Relaxed surfaces of LaVO4 (I41/a)

Miller indices refer to the conventional cell with roughly a = 5.3 Å, c = 11.8 Å. A slab's termination, or an adsorbate's site, needn't be the most stable one. Unless it was free, the lattice is the bulk crystal's, which may come from another functional.

A (118) slab (16 La, 64 O and 16 V atoms), relaxed in r2SCAN:
96
Lattice="7.3524 0 0 3.6762 15.8726 0 0 0 30.1562" pbc="T T F"
O 7.881 7.186 7.932
O 6.462 5.155 9.068
V 6.809 6.808 9.161
La 2.713 7.002 9.214
O 3.029 4.644 9.265
O 5.271 7.708 9.388
O 7.137 9.942 10.16
O 2.344 2.105 10.31
O 2.618 9.16 10.312
O 7.988 6.986 10.444
V 2.803 3.688 10.649
La 6.614 3.511 10.742
O 6.865 1.061 10.799
La 4.962 9.524 11.071
V 8.524 9.877 11.117
O 1.423 4.393 11.458
O 3.403 6.604 11.542
O 8.958 11.44 11.524
O 4.296 3.575 11.552
O 9.84 14.432 11.801
O 6.528 13.857 11.902
O 6.078 5.629 12.036
La 2.548 0.341 12.089
V 6.369 0.185 12.155
O 8.015 9.012 12.548
V 4.714 6.441 12.646
O 5.818 11.198 12.641
O 4.852 0.887 12.696
La 8.391 6.497 12.731
O 5.244 8.073 12.898
O 6.866 3.05 13.101
O 0.397 0.23 13.24
V 6.251 12.786 13.173
O 3.385 10.139 13.255
La 9.93 12.592 13.346
O 2.303 2.356 13.405
La 4.571 3.063 14.01
O 4.109 5.557 13.986
O 4.861 13.399 13.993
V 0.899 3.052 14.13
O 7.655 12.572 14.161
O 2.392 7.718 14.436
O 1.32 4.674 14.48
O 6.683 15.563 14.494
La 6.607 9.526 14.606
O 6.865 6.89 14.669
V 2.929 9.342 14.675
O 9.438 14.611 14.872
O 8.943 10.26 15.284
O 7.84 2.108 15.487
V 8.099 15.529 15.481
La 4.421 15.345 15.55
O 4.96 1.281 15.721
O 6.032 4.325 15.676
O 4.345 9.308 15.662
V 6.453 5.947 16.026
O 3.373 12.299 15.995
La 2.781 5.935 16.146
O 3.244 3.442 16.17
O 6.167 11.472 16.163
O 5.049 6.642 16.751
La 8.451 12.28 16.81
O 6.956 8.769 16.916
O 7.643 14.732 16.901
V 4.778 12.085 16.983
O 7.839 5.949 17.056
O 2.109 0.926 17.258
La 6.314 2.501 17.425
V 2.638 2.558 17.51
O 2.501 8.111 17.46
O 5.211 13.673 17.516
O 10.366 15.859 17.608
V 8.335 8.814 18.001
O 1.275 3.369 18.12
La 4.804 8.657 18.067
O 4.5 11.014 18.254
O 8.541 10.439 18.355
O 3.949 2.395 18.615
O 3.056 5.424 18.604
O 9.423 13.431 18.632
O 5.93 4.605 18.699
V 9.857 14.994 19.039
La 6.066 15.347 19.085
La 8.091 5.487 19.414
O 7.839 7.938 19.357
V 4.55 5.31 19.507
O 6.717 2.012 19.713
O 5.008 6.893 19.846
O 8.411 15.711 19.844
O 3.891 14.929 19.996
O 2.082 1.29 20.769
La 4.639 1.997 20.942
O 4.323 4.355 20.891
V 0.543 2.19 20.996
O 0.891 3.843 21.088
O 6.824 1.812 22.225
